Relaxed structures from a DFT study of Ir(MeCp)(cod) adsorbed on Ir(111) precovered with 1.2 (MeCp) per nm²

They can include metastable forms and reference structures, such as a clean host or a free molecule. Learned potentials proposed many of the starting structures, and made any amorphous part.

A slab (C26H33Ir151), relaxed in rev-vdW-DF2 with the first 100 atoms held:
210
Lattice="13.643 0 0 -6.8215 11.8152 0 0 0 32.5" pbc="T T F"
Ir 1.364 0.788 6
Ir 4.093 0.788 6
Ir 6.821 0.788 6
Ir 9.55 0.788 6
Ir 12.279 0.788 6
Ir 0 3.151 6
Ir 2.729 3.151 6
Ir 5.457 3.151 6
Ir 8.186 3.151 6
Ir 10.914 3.151 6
Ir -1.364 5.514 6
Ir 1.364 5.514 6
Ir 4.093 5.514 6
Ir 6.822 5.514 6
Ir 9.55 5.514 6
Ir -2.729 7.877 6
Ir 0 7.877 6
Ir 2.729 7.877 6
Ir 5.457 7.877 6
Ir 8.186 7.877 6
Ir -4.093 10.24 6
Ir -1.364 10.24 6
Ir 1.364 10.24 6
Ir 4.093 10.24 6
Ir 6.822 10.24 6
Ir 0 0 8.228
Ir 2.729 0 8.228
Ir 5.457 0 8.228
Ir 8.186 0 8.228
Ir 10.914 0 8.228
Ir -1.364 2.363 8.228
Ir 1.364 2.363 8.228
Ir 4.093 2.363 8.228
Ir 6.822 2.363 8.228
Ir 9.55 2.363 8.228
Ir -2.729 4.726 8.228
Ir 0 4.726 8.228
Ir 2.729 4.726 8.228
Ir 5.457 4.726 8.228
Ir 8.186 4.726 8.228
Ir -4.093 7.089 8.228
Ir -1.364 7.089 8.228
Ir 1.364 7.089 8.228
Ir 4.093 7.089 8.228
Ir 6.821 7.089 8.228
Ir -5.457 9.452 8.228
Ir -2.729 9.452 8.228
Ir 0 9.452 8.228
Ir 2.729 9.452 8.228
Ir 5.457 9.452 8.228
Ir 0 1.575 10.456
Ir 2.729 1.575 10.456
Ir 5.457 1.575 10.456
Ir 8.186 1.575 10.456
Ir 10.914 1.575 10.456
Ir -1.364 3.938 10.456
Ir 1.364 3.938 10.456
Ir 4.093 3.938 10.456
Ir 6.822 3.938 10.456
Ir 9.55 3.938 10.456
Ir -2.729 6.301 10.456
Ir 0 6.301 10.456
Ir 2.729 6.301 10.456
Ir 5.457 6.301 10.456
Ir 8.186 6.301 10.456
Ir -4.093 8.665 10.456
Ir -1.364 8.665 10.456
Ir 1.364 8.665 10.456
Ir 4.093 8.665 10.456
Ir 6.821 8.665 10.456
Ir -5.457 11.027 10.456
Ir -2.729 11.027 10.456
Ir 0 11.027 10.456
Ir 2.729 11.027 10.456
Ir 5.457 11.027 10.456
Ir 1.364 0.788 12.684
Ir 4.093 0.788 12.684
Ir 6.821 0.788 12.684
Ir 9.55 0.788 12.684
Ir 12.279 0.788 12.684
Ir 0 3.151 12.684
Ir 2.729 3.151 12.684
Ir 5.457 3.151 12.684
Ir 8.186 3.151 12.684
Ir 10.914 3.151 12.684
Ir -1.364 5.514 12.684
Ir 1.364 5.514 12.684
Ir 4.093 5.514 12.684
Ir 6.822 5.514 12.684
Ir 9.55 5.514 12.684
Ir -2.729 7.877 12.684
Ir 0 7.877 12.684
Ir 2.729 7.877 12.684
Ir 5.457 7.877 12.684
Ir 8.186 7.877 12.684
Ir -4.093 10.24 12.684
Ir -1.364 10.24 12.684
Ir 1.364 10.24 12.684
Ir 4.093 10.24 12.684
Ir 6.822 10.24 12.684
Ir -1.355 2.362 14.89
Ir 1.37 2.377 14.911
Ir 4.088 2.377 14.913
Ir 6.815 2.361 14.896
Ir 9.549 2.359 14.891
Ir -2.723 4.734 14.897
Ir 0.017 4.715 14.918
Ir 2.73 4.722 14.919
Ir 5.441 4.715 14.917
Ir 8.185 4.729 14.894
Ir -4.087 7.104 14.907
Ir -1.362 7.103 14.914
Ir 1.367 7.08 14.905
Ir 4.086 7.077 14.906
Ir 6.823 7.089 14.898
Ir -5.441 9.439 14.917
Ir -2.726 9.447 14.919
Ir -0.015 9.436 14.917
Ir 2.728 9.445 14.889
Ir 5.461 9.448 14.894
Ir -6.813 11.814 14.899
Ir -4.085 11.811 14.912
Ir -1.374 11.807 14.909
Ir 1.358 11.811 14.898
Ir 4.096 11.813 14.893
Ir 2.723 1.546 17.054
Ir -0.026 1.559 17.08
Ir 5.479 1.573 17.074
Ir 8.189 1.573 17.086
Ir 10.914 1.573 17.084
Ir -1.387 3.921 17.076
Ir 6.844 3.932 17.078
Ir 9.55 3.939 17.073
Ir -2.735 6.256 17.054
Ir -0.012 6.303 17.055
Ir 5.492 6.321 17.063
Ir 8.171 6.286 17.077
Ir 1.385 8.671 17.072
Ir 4.096 8.681 17.081
Ir 6.802 8.659 17.08
Ir -5.493 11.043 17.063
Ir 0.035 11.046 17.066
Ir 2.738 11.024 17.073
Ir 5.451 11.029 17.082
Ir 2.731 6.334 17.154
Ir -2.725 11.056 17.162
Ir 1.335 3.93 17.277
Ir 4.126 3.936 17.272
Ir -4.123 8.658 17.266
Ir -1.334 8.657 17.272
C 2.725 5.778 19.218
C -2.716 10.471 19.22
C 2 3.475 19.316
C 3.491 3.49 19.316
C 1.549 4.84 19.266
C 3.916 4.862 19.263
C -3.476 8.181 19.309
C -1.987 8.171 19.31
C -1.537 9.537 19.263
C -3.906 9.552 19.263
H 8.255 1.242 19.358
H 10.635 1.591 19.516
H 0.593 5.171 19.681
H 4.87 5.212 19.666
H -4.055 7.366 19.745
H -4.859 9.898 19.67
H -0.581 9.872 19.672
H 1.432 2.656 19.761
H 4.074 2.686 19.764
H 7.48 3.772 19.794
H -1.421 7.349 19.75
H 2.3 10.419 19.85
H 5.08 11.066 19.816
H 3.227 0.427 20.103
H 5.013 0.42 20.09
H -2.077 3.647 20.145
H 1.822 7.561 20.061
H 3.597 7.576 20.059
C 8.597 1.944 20.159
C 2.716 6.933 20.2
C -2.703 11.607 20.224
C 10.019 2.153 20.253
H 9.969 4.309 20.439
H 6.572 2.45 20.543
C 7.55 2.963 20.555
H 5.36 9.529 20.639
C 10.634 3.471 20.711
C 5.104 10.589 20.81
C 2.484 10.607 20.911
H 2.719 6.556 21.241
H -2.698 11.209 21.257
H 5.915 11.05 21.394
C 3.792 10.716 21.511
Ir 9.371 0.836 21.777
H 0.408 10.579 21.823
H 8.413 4.452 21.898
C 1.482 10.689 21.947
C 7.824 3.523 21.959
C 10.919 3.438 22.222
H -1.693 3.084 22.384
H 6.873 3.799 22.441
H 10.867 4.454 22.663
C 8.556 2.5 22.829
C 3.587 10.939 22.901
C 9.991 2.484 22.957
C 2.173 10.94 23.175
H 4.375 11.102 23.633
H 7.99 2.164 23.705
H 10.385 2.151 23.926
H 1.716 11.065 24.154

A slab (C26H33Ir151), relaxed in rev-vdW-DF2 with the first 100 atoms held:
210
Lattice="13.643 0 0 -6.8215 11.8152 0 0 0 32.5" pbc="T T F"
Ir 1.364 0.788 6
Ir 4.093 0.788 6
Ir 6.821 0.788 6
Ir 9.55 0.788 6
Ir 12.279 0.788 6
Ir 0 3.151 6
Ir 2.729 3.151 6
Ir 5.457 3.151 6
Ir 8.186 3.151 6
Ir 10.914 3.151 6
Ir -1.364 5.514 6
Ir 1.364 5.514 6
Ir 4.093 5.514 6
Ir 6.822 5.514 6
Ir 9.55 5.514 6
Ir -2.729 7.877 6
Ir 0 7.877 6
Ir 2.729 7.877 6
Ir 5.457 7.877 6
Ir 8.186 7.877 6
Ir -4.093 10.24 6
Ir -1.364 10.24 6
Ir 1.364 10.24 6
Ir 4.093 10.24 6
Ir 6.822 10.24 6
Ir 0 0 8.228
Ir 2.729 0 8.228
Ir 5.457 0 8.228
Ir 8.186 0 8.228
Ir 10.914 0 8.228
Ir -1.364 2.363 8.228
Ir 1.364 2.363 8.228
Ir 4.093 2.363 8.228
Ir 6.822 2.363 8.228
Ir 9.55 2.363 8.228
Ir -2.729 4.726 8.228
Ir 0 4.726 8.228
Ir 2.729 4.726 8.228
Ir 5.457 4.726 8.228
Ir 8.186 4.726 8.228
Ir -4.093 7.089 8.228
Ir -1.364 7.089 8.228
Ir 1.364 7.089 8.228
Ir 4.093 7.089 8.228
Ir 6.821 7.089 8.228
Ir -5.457 9.452 8.228
Ir -2.729 9.452 8.228
Ir 0 9.452 8.228
Ir 2.729 9.452 8.228
Ir 5.457 9.452 8.228
Ir 0 1.575 10.456
Ir 2.729 1.575 10.456
Ir 5.457 1.575 10.456
Ir 8.186 1.575 10.456
Ir 10.914 1.575 10.456
Ir -1.364 3.938 10.456
Ir 1.364 3.938 10.456
Ir 4.093 3.938 10.456
Ir 6.822 3.938 10.456
Ir 9.55 3.938 10.456
Ir -2.729 6.301 10.456
Ir 0 6.301 10.456
Ir 2.729 6.301 10.456
Ir 5.457 6.301 10.456
Ir 8.186 6.301 10.456
Ir -4.093 8.665 10.456
Ir -1.364 8.665 10.456
Ir 1.364 8.665 10.456
Ir 4.093 8.665 10.456
Ir 6.821 8.665 10.456
Ir -5.457 11.027 10.456
Ir -2.729 11.027 10.456
Ir 0 11.027 10.456
Ir 2.729 11.027 10.456
Ir 5.457 11.027 10.456
Ir 1.364 0.788 12.684
Ir 4.093 0.788 12.684
Ir 6.821 0.788 12.684
Ir 9.55 0.788 12.684
Ir 12.279 0.788 12.684
Ir 0 3.151 12.684
Ir 2.729 3.151 12.684
Ir 5.457 3.151 12.684
Ir 8.186 3.151 12.684
Ir 10.914 3.151 12.684
Ir -1.364 5.514 12.684
Ir 1.364 5.514 12.684
Ir 4.093 5.514 12.684
Ir 6.822 5.514 12.684
Ir 9.55 5.514 12.684
Ir -2.729 7.877 12.684
Ir 0 7.877 12.684
Ir 2.729 7.877 12.684
Ir 5.457 7.877 12.684
Ir 8.186 7.877 12.684
Ir -4.093 10.24 12.684
Ir -1.364 10.24 12.684
Ir 1.364 10.24 12.684
Ir 4.093 10.24 12.684
Ir 6.822 10.24 12.684
Ir 0.009 0.01 14.903
Ir 2.736 0.016 14.923
Ir 10.917 -0.001 14.895
Ir -1.352 2.36 14.902
Ir 1.369 2.364 14.918
Ir 4.073 2.351 14.918
Ir 6.819 2.356 14.893
Ir 9.553 2.362 14.9
Ir -2.72 4.725 14.895
Ir 0.019 4.727 14.926
Ir 2.714 4.716 14.913
Ir 5.45 4.722 14.901
Ir 8.188 4.725 14.887
Ir -4.084 7.092 14.887
Ir -1.357 7.103 14.907
Ir 1.362 7.098 14.91
Ir 4.086 7.088 14.891
Ir 6.82 7.093 14.887
Ir -2.715 9.442 14.919
Ir 0.001 9.448 14.921
Ir 2.708 9.436 14.925
Ir -5.456 9.46 14.899
Ir 5.455 9.456 14.895
Ir -1.362 11.807 14.905
Ir 1.358 11.801 14.905
Ir -0.031 1.565 17.142
Ir 5.48 1.579 17.067
Ir 8.189 1.587 17.08
Ir 10.905 1.574 17.077
Ir 6.823 3.941 17.076
Ir 9.545 3.939 17.085
Ir -1.4 3.956 17.059
Ir 4.131 3.965 17.058
Ir -2.759 6.292 17.069
Ir -0.004 6.286 17.056
Ir 2.757 6.317 17.072
Ir 5.468 6.304 17.081
Ir 8.179 6.305 17.071
Ir -4.118 8.645 17.074
Ir 4.118 8.654 17.078
Ir 6.818 8.661 17.086
Ir -5.464 10.987 17.066
Ir -2.744 11.034 17.06
Ir 5.453 11.018 17.08
Ir 2.763 11.051 17.057
Ir 0.01 11.056 17.164
Ir 2.75 1.552 17.297
Ir 1.366 3.962 17.274
Ir -1.397 8.657 17.263
Ir 1.401 8.671 17.309
C 0.439 1.875 19.193
C -0.014 10.439 19.208
C 1.799 1.268 19.283
C 0.679 3.351 19.274
C 2.092 3.605 19.32
C -0.787 8.17 19.306
C 0.701 8.159 19.328
C -1.211 9.544 19.265
C 1.174 9.521 19.339
C 2.81 2.291 19.367
H 9.507 4.897 19.457
H 7.334 3.833 19.578
H 1.944 0.26 19.68
H -0.069 4.032 19.683
H -1.375 7.356 19.734
H -2.169 9.892 19.658
H 2.786 10.926 19.712
H -0.354 1.449 19.82
H 11.47 3.699 19.849
H 2.54 4.498 19.76
H 1.259 7.335 19.777
H 8.256 1.359 19.94
H 4.83 2.896 19.87
H -4.229 7.648 19.89
H -0.019 11.325 19.856
H 4.513 1.152 20.05
H 6.781 6.576 20.024
H 3.201 9.227 20.047
C 2.392 9.969 20.098
C 4.074 2.154 20.17
C 9.395 4.087 20.203
H 10.57 2.27 20.31
C 8.09 3.481 20.308
C 10.682 3.345 20.536
C 7.896 2.043 20.74
H 6.814 1.862 20.837
H -4.819 9.046 20.799
C -4.42 8.022 20.909
C 7.082 6.514 21.071
H 3.846 2.308 21.242
H 2.113 10.127 21.157
H -3.463 8.081 21.449
C 8.248 7.154 21.637
H 9.583 1.322 21.934
Ir 8.317 4.86 21.87
C 11.094 3.584 21.997
H -1.885 4.464 22.043
H 5.386 5.364 22.032
C 8.586 1.767 22.087
C 6.338 5.878 22.131
H 11.682 2.732 22.394
H 8.008 1.022 22.657
C 8.713 3.047 22.918
C 9.894 3.873 22.885
C 8.252 6.844 23.025
C 7.092 6.051 23.335
H 9.021 7.146 23.734
H 10.154 4.386 23.82
H 8.172 3.021 23.87
H 6.821 5.681 24.321

A slab (C26H33Ir151), relaxed in rev-vdW-DF2 with the first 100 atoms held:
210
Lattice="13.643 0 0 -6.8215 11.8152 0 0 0 32.5" pbc="T T F"
Ir 1.364 0.788 6
Ir 4.093 0.788 6
Ir 6.821 0.788 6
Ir 9.55 0.788 6
Ir 12.279 0.788 6
Ir 0 3.151 6
Ir 2.729 3.151 6
Ir 5.457 3.151 6
Ir 8.186 3.151 6
Ir 10.914 3.151 6
Ir -1.364 5.514 6
Ir 1.364 5.514 6
Ir 4.093 5.514 6
Ir 6.822 5.514 6
Ir 9.55 5.514 6
Ir -2.729 7.877 6
Ir 0 7.877 6
Ir 2.729 7.877 6
Ir 5.457 7.877 6
Ir 8.186 7.877 6
Ir -4.093 10.24 6
Ir -1.364 10.24 6
Ir 1.364 10.24 6
Ir 4.093 10.24 6
Ir 6.822 10.24 6
Ir 0 0 8.228
Ir 2.729 0 8.228
Ir 5.457 0 8.228
Ir 8.186 0 8.228
Ir 10.914 0 8.228
Ir -1.364 2.363 8.228
Ir 1.364 2.363 8.228
Ir 4.093 2.363 8.228
Ir 6.822 2.363 8.228
Ir 9.55 2.363 8.228
Ir -2.729 4.726 8.228
Ir 0 4.726 8.228
Ir 2.729 4.726 8.228
Ir 5.457 4.726 8.228
Ir 8.186 4.726 8.228
Ir -4.093 7.089 8.228
Ir -1.364 7.089 8.228
Ir 1.364 7.089 8.228
Ir 4.093 7.089 8.228
Ir 6.821 7.089 8.228
Ir -5.457 9.452 8.228
Ir -2.729 9.452 8.228
Ir 0 9.452 8.228
Ir 2.729 9.452 8.228
Ir 5.457 9.452 8.228
Ir 0 1.575 10.456
Ir 2.729 1.575 10.456
Ir 5.457 1.575 10.456
Ir 8.186 1.575 10.456
Ir 10.914 1.575 10.456
Ir -1.364 3.938 10.456
Ir 1.364 3.938 10.456
Ir 4.093 3.938 10.456
Ir 6.822 3.938 10.456
Ir 9.55 3.938 10.456
Ir -2.729 6.301 10.456
Ir 0 6.301 10.456
Ir 2.729 6.301 10.456
Ir 5.457 6.301 10.456
Ir 8.186 6.301 10.456
Ir -4.093 8.665 10.456
Ir -1.364 8.665 10.456
Ir 1.364 8.665 10.456
Ir 4.093 8.665 10.456
Ir 6.821 8.665 10.456
Ir -5.457 11.027 10.456
Ir -2.729 11.027 10.456
Ir 0 11.027 10.456
Ir 2.729 11.027 10.456
Ir 5.457 11.027 10.456
Ir 1.364 0.788 12.684
Ir 4.093 0.788 12.684
Ir 6.821 0.788 12.684
Ir 9.55 0.788 12.684
Ir 12.279 0.788 12.684
Ir 0 3.151 12.684
Ir 2.729 3.151 12.684
Ir 5.457 3.151 12.684
Ir 8.186 3.151 12.684
Ir 10.914 3.151 12.684
Ir -1.364 5.514 12.684
Ir 1.364 5.514 12.684
Ir 4.093 5.514 12.684
Ir 6.822 5.514 12.684
Ir 9.55 5.514 12.684
Ir -2.729 7.877 12.684
Ir 0 7.877 12.684
Ir 2.729 7.877 12.684
Ir 5.457 7.877 12.684
Ir 8.186 7.877 12.684
Ir -4.093 10.24 12.684
Ir -1.364 10.24 12.684
Ir 1.364 10.24 12.684
Ir 4.093 10.24 12.684
Ir 6.822 10.24 12.684
Ir 5.458 -0.001 14.897
Ir 8.183 -0.001 14.893
Ir -1.364 2.371 14.9
Ir 1.371 2.369 14.89
Ir 4.101 2.372 14.907
Ir 6.824 2.383 14.922
Ir 9.548 2.368 14.895
Ir -2.728 4.744 14.915
Ir 0.002 4.746 14.913
Ir 2.736 4.729 14.905
Ir 5.461 4.726 14.918
Ir 8.173 4.723 14.911
Ir -4.084 7.075 14.922
Ir -1.363 7.085 14.917
Ir 1.355 7.074 14.922
Ir 4.111 7.08 14.921
Ir 6.808 7.074 14.912
Ir -5.452 9.444 14.897
Ir -2.718 9.443 14.903
Ir -0.004 9.44 14.905
Ir 2.725 9.445 14.897
Ir 5.46 9.444 14.893
Ir -6.82 11.811 14.893
Ir -4.088 11.814 14.892
Ir 4.093 11.813 14.89
Ir 5.458 1.53 17.061
Ir 0.008 1.574 17.068
Ir 2.714 1.56 17.083
Ir 8.205 1.558 17.082
Ir 10.917 1.571 17.081
Ir -1.364 3.894 17.057
Ir 1.371 3.914 17.071
Ir 4.069 3.912 17.138
Ir 9.552 3.909 17.073
Ir 2.72 6.313 17.061
Ir 8.198 6.312 17.053
Ir -4.125 8.69 17.06
Ir 1.397 8.69 17.064
Ir 4.097 8.688 17.081
Ir 6.819 8.693 17.072
Ir -5.456 11.028 17.079
Ir -2.735 11.037 17.078
Ir 0.007 11.036 17.08
Ir 2.728 11.028 17.08
Ir 5.458 11.031 17.09
Ir -1.365 8.698 17.151
Ir 6.841 3.917 17.283
Ir -2.754 6.297 17.268
Ir 0.029 6.298 17.27
Ir 5.452 6.331 17.304
C 4.563 4.162 19.188
C -1.367 8.145 19.216
C 5.952 3.613 19.273
C 6.893 4.699 19.33
C 4.733 5.641 19.281
C -2.104 5.848 19.311
C -0.614 5.852 19.313
C -2.547 7.215 19.262
C -0.182 7.222 19.26
C 6.13 5.989 19.375
H 5.182 10.909 19.351
H 11.035 1.299 19.531
H 6.149 2.614 19.667
H 3.94 6.274 19.681
H -3.5 7.558 19.672
H 0.772 7.572 19.66
H 2.167 10.798 19.723
H 3.792 3.695 19.812
H 7.886 4.623 19.779
H -2.672 5.029 19.755
H -0.04 5.039 19.759
H 7.67 7.43 19.875
H 7.438 10.514 19.865
H -0.358 2.615 20.118
H 6.009 8.036 20.069
H -2.259 9.931 20.063
H -0.48 9.934 20.067
C 6.65 7.149 20.181
H 3.402 8.411 20.192
C -1.369 9.298 20.201
C 5.578 11.557 20.175
C 11.802 1.045 20.293
H 0.82 0.346 20.425
C 7.022 11.261 20.564
C -1.11 2.25 20.848
C 2.292 10.877 20.805
H 11.794 3.06 20.97
H 8.354 1.141 21.237
H -1.368 8.914 21.239
H 6.675 6.868 21.251
C 3.105 8.428 21.254
H 2.242 7.748 21.373
C 8.749 0.198 21.611
C 2.758 9.82 21.671
Ir 4.168 11.578 21.752
H 3.932 8.02 21.855
H 7.035 9.636 21.995
C 7.097 10.737 22.007
H 0.58 1.633 22.091
C -0.474 1.931 22.213
H -5.572 10.986 22.472
H -0.46 2.837 22.838
C 12.4 0.827 22.943
C 5.947 11.25 22.857
C 2.743 10.356 23.001
C 2.214 11.694 22.964
H 8.906 0.534 23.821
H 5.758 10.643 23.751
H 11.947 1.144 23.89
H 3.054 9.825 23.899

A slab (C26H33Ir151), relaxed in rev-vdW-DF2 with the first 100 atoms held:
210
Lattice="13.643 0 0 -6.8215 11.8152 0 0 0 32.5" pbc="T T F"
Ir 1.364 0.788 6
Ir 4.093 0.788 6
Ir 6.821 0.788 6
Ir 9.55 0.788 6
Ir 12.279 0.788 6
Ir 0 3.151 6
Ir 2.729 3.151 6
Ir 5.457 3.151 6
Ir 8.186 3.151 6
Ir 10.914 3.151 6
Ir -1.364 5.514 6
Ir 1.364 5.514 6
Ir 4.093 5.514 6
Ir 6.822 5.514 6
Ir 9.55 5.514 6
Ir -2.729 7.877 6
Ir 0 7.877 6
Ir 2.729 7.877 6
Ir 5.457 7.877 6
Ir 8.186 7.877 6
Ir -4.093 10.24 6
Ir -1.364 10.24 6
Ir 1.364 10.24 6
Ir 4.093 10.24 6
Ir 6.822 10.24 6
Ir 0 0 8.228
Ir 2.729 0 8.228
Ir 5.457 0 8.228
Ir 8.186 0 8.228
Ir 10.914 0 8.228
Ir -1.364 2.363 8.228
Ir 1.364 2.363 8.228
Ir 4.093 2.363 8.228
Ir 6.822 2.363 8.228
Ir 9.55 2.363 8.228
Ir -2.729 4.726 8.228
Ir 0 4.726 8.228
Ir 2.729 4.726 8.228
Ir 5.457 4.726 8.228
Ir 8.186 4.726 8.228
Ir -4.093 7.089 8.228
Ir -1.364 7.089 8.228
Ir 1.364 7.089 8.228
Ir 4.093 7.089 8.228
Ir 6.821 7.089 8.228
Ir -5.457 9.452 8.228
Ir -2.729 9.452 8.228
Ir 0 9.452 8.228
Ir 2.729 9.452 8.228
Ir 5.457 9.452 8.228
Ir 0 1.575 10.456
Ir 2.729 1.575 10.456
Ir 5.457 1.575 10.456
Ir 8.186 1.575 10.456
Ir 10.914 1.575 10.456
Ir -1.364 3.938 10.456
Ir 1.364 3.938 10.456
Ir 4.093 3.938 10.456
Ir 6.822 3.938 10.456
Ir 9.55 3.938 10.456
Ir -2.729 6.301 10.456
Ir 0 6.301 10.456
Ir 2.729 6.301 10.456
Ir 5.457 6.301 10.456
Ir 8.186 6.301 10.456
Ir -4.093 8.665 10.456
Ir -1.364 8.665 10.456
Ir 1.364 8.665 10.456
Ir 4.093 8.665 10.456
Ir 6.821 8.665 10.456
Ir -5.457 11.027 10.456
Ir -2.729 11.027 10.456
Ir 0 11.027 10.456
Ir 2.729 11.027 10.456
Ir 5.457 11.027 10.456
Ir 1.364 0.788 12.684
Ir 4.093 0.788 12.684
Ir 6.821 0.788 12.684
Ir 9.55 0.788 12.684
Ir 12.279 0.788 12.684
Ir 0 3.151 12.684
Ir 2.729 3.151 12.684
Ir 5.457 3.151 12.684
Ir 8.186 3.151 12.684
Ir 10.914 3.151 12.684
Ir -1.364 5.514 12.684
Ir 1.364 5.514 12.684
Ir 4.093 5.514 12.684
Ir 6.822 5.514 12.684
Ir 9.55 5.514 12.684
Ir -2.729 7.877 12.684
Ir 0 7.877 12.684
Ir 2.729 7.877 12.684
Ir 5.457 7.877 12.684
Ir 8.186 7.877 12.684
Ir -4.093 10.24 12.684
Ir -1.364 10.24 12.684
Ir 1.364 10.24 12.684
Ir 4.093 10.24 12.684
Ir 6.822 10.24 12.684
Ir 5.458 0 14.897
Ir 8.182 0.001 14.894
Ir 10.915 -0.001 14.894
Ir -1.365 2.37 14.896
Ir 1.371 2.368 14.887
Ir 4.099 2.385 14.914
Ir 6.818 2.384 14.911
Ir 9.547 2.368 14.895
Ir -2.732 4.746 14.925
Ir -0.001 4.737 14.908
Ir 2.741 4.717 14.918
Ir 5.458 4.723 14.92
Ir 8.177 4.717 14.921
Ir -4.079 7.08 14.913
Ir -1.366 7.087 14.919
Ir 1.358 7.085 14.908
Ir 4.097 7.078 14.903
Ir 6.82 7.078 14.904
Ir -5.452 9.445 14.899
Ir -2.71 9.434 14.91
Ir -0.014 9.442 14.914
Ir 2.725 9.445 14.896
Ir 5.459 9.445 14.892
Ir -4.087 11.814 14.894
Ir 6.821 11.813 14.891
Ir 5.459 1.536 17.052
Ir 0.003 1.573 17.072
Ir 2.702 1.556 17.074
Ir 8.205 1.56 17.078
Ir 10.914 1.566 17.081
Ir -1.362 3.894 17.066
Ir 1.352 3.913 17.076
Ir 9.553 3.91 17.083
Ir 0.024 6.284 17.145
Ir 2.712 6.317 17.056
Ir 5.462 6.336 17.146
Ir 8.199 6.313 17.056
Ir -4.127 8.685 17.053
Ir 1.397 8.685 17.062
Ir 4.09 8.677 17.076
Ir 6.823 8.679 17.078
Ir -5.457 11.027 17.075
Ir -2.733 11.047 17.066
Ir 0.006 11.048 17.081
Ir 2.728 11.03 17.077
Ir 5.459 11.025 17.09
Ir 4.06 3.924 17.298
Ir 6.84 3.924 17.281
Ir -2.742 6.29 17.281
Ir -1.358 8.7 17.295
C 5.484 5.765 19.192
C -0.467 6.556 19.191
C 6.177 3.476 19.325
C 6.651 4.832 19.275
C 4.284 4.879 19.283
C -1.857 6.008 19.276
C -2.796 7.095 19.328
C -0.636 8.037 19.283
H 5.245 10.871 19.325
C 4.679 3.496 19.37
C -2.032 8.384 19.372
H 10.953 1.19 19.546
H -2.054 5.012 19.677
H 3.337 5.246 19.685
H 7.613 5.153 19.679
H 0.153 8.679 19.683
H 2.138 10.821 19.749
H 6.737 2.647 19.764
H 0.3 6.09 19.823
H 5.506 6.663 19.82
H -3.791 7.026 19.774
H -6.116 10.629 19.795
H 4.183 1.442 19.865
H 3.646 8.428 19.894
H -3.562 9.844 19.865
H 2.842 2.595 20.07
H -0.547 2.671 20.13
H -1.888 10.419 20.079
C 3.93 2.467 20.175
C -2.549 9.546 20.177
C 5.61 11.539 20.151
C 11.745 0.981 20.294
H 0.81 0.464 20.382
C 7.076 11.337 20.515
H 2.351 7.646 20.817
C 2.329 10.764 20.824
C -1.252 2.227 20.864
C 3.237 8.3 20.911
H 11.591 2.971 21.019
H 4.195 2.58 21.244
H -2.589 9.257 21.244
H 3.982 7.775 21.527
C 2.871 9.616 21.517
H 8.348 0.922 21.579
Ir 4.223 11.438 21.744
C 1.982 11.774 21.794
H 7.214 9.691 21.912
C 7.207 10.794 21.946
H 0.502 1.707 22.061
C -0.567 1.929 22.209
H -5.473 11.097 22.402
C 6.038 11.216 22.82
C 12.399 0.763 22.933
H -0.603 2.823 22.851
C 2.921 9.969 22.9
C 2.371 11.287 23.074
H 3.309 9.337 23.697
H 5.903 10.585 23.707
H 11.938 1.033 23.889
H 9.098 0.002 24.018
